Relaxed crystal structures

Li5BiO (P4/mmm), relaxed in r2SCAN:
{"group": "P4/mmm", "cell": {"a": 5.373, "c": 4.188}, "sites": [["Li", "1a", 0, 0, 0], ["Li", "4k", 0.2441, 0.2441, 0.5], ["Bi", "1c", 0.5, 0.5, 0], ["O", "1b", 0, 0, 0.5]]}

Li5BiO (P4/nmm), relaxed in r2SCAN:
{"group": "P4/nmm", "origin": 2, "cell": {"a": 4.988, "c": 9.383}, "sites": [["O", "2a", 0.75, 0.25, 0], ["Li", "8j", 0.0068, 0.0068, 0.1217], ["Bi", "2c", 0.25, 0.25, 0.3459], ["Li", "2b", 0.75, 0.25, 0.5]]}

Li5BiO (Cmme), relaxed in r2SCAN:
{"group": "Cmme", "cell": {"a": 5.95, "b": 7.474, "c": 9.703}, "sites": [["Li", "4a", 0.25, 0, 0], ["Li", "4g", 0, 0.25, 0.1467], ["Li", "4g", 0, 0.25, 0.5278], ["Li", "8l", 0.25, 0, 0.3731], ["Bi", "4g", 0, 0.25, 0.8287], ["O", "4d", 0, 0, 0.5]]}

Li5BiO (Pna21), relaxed in r2SCAN:
{"group": "Pna2_1", "cell": {"a": 10.005, "b": 7.74, "c": 5.518}, "sites": [["Bi", "4a", 0.6868, 0.1449, 0.256], ["O", "4a", 0.0378, 0.8594, 0.2374], ["Li", "4a", 0.0116, 0.9507, 0.9247], ["Li", "4a", 0.5747, 0.8381, 0.0424], ["Li", "4a", 0.575, 0.7888, 0.4952], ["Li", "4a", 0.3565, 0.686, 0.2463], ["Li", "4a", 0.7039, 0.5286, 0.2379]]}

Li5BiO (P212121), relaxed in r2SCAN:
{"group": "P2_12_12_1", "cell": {"a": 14.344, "b": 5.739, "c": 5.291}, "sites": [["Bi", "4a", 0.9018, 0.0447, 0.0271], ["O", "4a", 0.1717, 0.059, 0.0367], ["Li", "4a", 0.7712, 0.821, 0.3277], ["Li", "4a", 0.0781, 0.2637, 0.9111], ["Li", "4a", 0.0959, 0.8075, 0.9402], ["Li", "4a", 0.0842, 0.0522, 0.3199], ["Li", "4a", 0.2458, 0.1227, 0.7415]]}

Li5BiO (P21/c), relaxed in r2SCAN:
{"group": "P2_1/n", "cell": {"a": 8.746, "b": 5.545, "c": 10.041, "beta": 86.32}, "sites": [["Bi", "4e", 0.0185, 0.5117, 0.2505], ["O", "4e", 0.1681, 0.0398, 1.0029], ["Li", "4e", 0.9764, 0.2103, 0.0106], ["Li", "4e", 0.2617, 0.3145, 0.0552], ["Li", "4e", 0.3528, 0.885, 0.9974], ["Li", "4e", 0.1513, 0.987, 0.1895], ["Li", "4e", 0.1952, 0.0959, 0.8213]]}

Li5BiO (Cmme), relaxed in r2SCAN:
{"group": "Cmme", "cell": {"a": 6.428, "b": 6.711, "c": 46.81}, "sites": [["Li", "4a", 0.25, 0, 0], ["Li", "4g", 0, 0.25, 0.0366], ["Li", "4g", 0, 0.25, 0.1831], ["Li", "4g", 0, 0.25, 0.3276], ["Li", "4g", 0, 0.25, 0.4215], ["Li", "4g", 0, 0.25, 0.4735], ["Li", "4g", 0, 0.25, 0.5227], ["Li", "4g", 0, 0.25, 0.5701], ["Li", "4g", 0, 0.25, 0.6151], ["Li", "4g", 0, 0.25, 0.7433], ["Li", "4g", 0, 0.25, 0.8901], ["Li", "8l", 0.25, 0, 0.0733], ["Li", "8l", 0.25, 0, 0.1465], ["Li", "8l", 0.25, 0, 0.2198], ["Li", "8l", 0.25, 0, 0.2928], ["Li", "8l", 0.25, 0, 0.3772], ["Li", "8l", 0.25, 0, 0.4275], ["Li", "8l", 0.25, 0, 0.4758], ["Bi", "4g", 0, 0.25, 0.1099], ["Bi", "4g", 0, 0.25, 0.2563], ["Bi", "4g", 0, 0.25, 0.6711], ["Bi", "4g", 0, 0.25, 0.8169], ["Bi", "4g", 0, 0.25, 0.9634], ["O", "4d", 0, 0, 0.5], ["O", "8m", 0, 0.0125, 0.5971], ["O", "8n", 0.2497, 0.25, 0.4512]]}

Li5BiO (P212121), relaxed in r2SCAN:
{"group": "P2_12_12_1", "cell": {"a": 10.001, "b": 7.742, "c": 5.518}, "sites": [["Bi", "4a", 0.937, 0.1444, -0.0036], ["O", "4a", 0.2874, 0.8594, 0.9826], ["Li", "4a", 0.2637, 0.9515, 0.6698], ["Li", "4a", 0.3244, 0.6619, 0.7894], ["Li", "4a", 0.3235, 0.7109, 0.2415], ["Li", "4a", 0.1058, 0.8143, 0.987], ["Li", "4a", 0.4536, 0.9711, 0.9867]]}

Li5BiO (Cmcm), relaxed in r2SCAN:
{"group": "Cmcm", "cell": {"a": 5.902, "b": 10.16, "c": 7.594}, "sites": [["Li", "4c", 0, 0.0665, 0.25], ["Li", "16h", 0.224, 0.1179, 0.5543], ["Bi", "4c", 0, 0.6604, 0.25], ["O", "4a", 0, 0, 0]]}

Li5BiO (P21/c), relaxed in r2SCAN:
{"group": "P2_1/c", "cell": {"a": 12.646, "b": 5.519, "c": 15.465, "beta": 127.55}, "sites": [["Bi", "4e", 0.687, 0.244, 0.1651], ["Bi", "4e", 0.1867, 0.2549, 0.0218], ["O", "4e", 0.0382, 0.2291, 0.1985], ["O", "4e", 0.5386, 0.2324, 0.3398], ["Li", "4e", 0.0179, 0.9183, 0.2369], ["Li", "4e", 0.0822, 0.0308, 0.1246], ["Li", "4e", 0.0727, 0.4845, 0.1392], ["Li", "4e", 0.8581, 0.2256, 0.084], ["Li", "4e", 0.2027, 0.2416, 0.3376], ["Li", "4e", 0.5117, 0.921, 0.2793], ["Li", "4e", 0.5827, 0.0358, 0.4576], ["Li", "4e", 0.5737, 0.4893, 0.4333], ["Li", "4e", 0.3583, 0.2379, 0.2739], ["Li", "4e", 0.7037, 0.2327, 0.3655]]}

Li5BiO (Pna21), relaxed in r2SCAN+rVV10:
{"group": "Pna2_1", "cell": {"a": 9.959, "b": 7.713, "c": 5.498}, "sites": [["Bi", "4a", 0.6869, 0.1446, 0.256], ["O", "4a", 0.0379, 0.8592, 0.2371], ["Li", "4a", 0.0121, 0.9505, 0.9239], ["Li", "4a", 0.5749, 0.8385, 0.0413], ["Li", "4a", 0.5749, 0.7896, 0.4952], ["Li", "4a", 0.3559, 0.6862, 0.2462], ["Li", "4a", 0.7043, 0.5283, 0.2387]]}

Li5BiO (P21), relaxed in r2SCAN:
{"group": "P2_1", "cell": {"a": 7.737, "b": 5.478, "c": 15.555, "beta": 99.53}, "sites": [["Li", "2a", 0.0059, 0, 0.1354], ["Li", "2a", 0.05, 0.737, 0.6503], ["Li", "2a", 0.0378, 0.1898, 0.9931], ["Li", "2a", 0.0502, 0.2815, 0.6511], ["Li", "2a", 0.1254, 0.5082, 0.5234], ["Li", "2a", 0.2332, 0.5029, 0.0915], ["Li", "2a", 0.2817, 0.7486, 0.9494], ["Li", "2a", 0.2806, 0.5114, 0.7629], ["Li", "2a", 0.2918, 0.741, 0.2762], ["Li", "2a", 0.2917, 0.2751, 0.2765], ["Li", "2a", 0.318, 0.2898, 0.9466], ["Li", "2a", 0.3848, 0.7583, 0.6269], ["Li", "2a", 0.3963, 0.509, 0.4299], ["Li", "2a", 0.3847, 0.2592, 0.6274], ["Li", "2a", 0.4434, 0.0082, 0.7845], ["Bi", "2a", 0.0679, 0.007, 0.802], ["Bi", "2a", 0.2521, 0.0086, 0.4524], ["Bi", "2a", 0.3931, 0.0109, 0.1225], ["O", "2a", 0.138, 0.4943, 0.9744], ["O", "2a", 0.2266, 0.5091, 0.642], ["O", "2a", 0.4634, 0.5085, 0.3193]]}

Li5BiO (Pnma), relaxed in r2SCAN+rVV10:
{"group": "Pnma", "cell": {"a": 5.163, "b": 5.615, "c": 13.972}, "sites": [["Li", "4c", 0.0797, 0.25, 0.0886], ["Li", "8d", 0.0142, 0.5448, 0.7471], ["Li", "8d", 0.1857, 0.0169, 0.4149], ["Bi", "4c", 0.2846, 0.25, 0.6007], ["O", "4c", 0.258, 0.25, 0.3184]]}
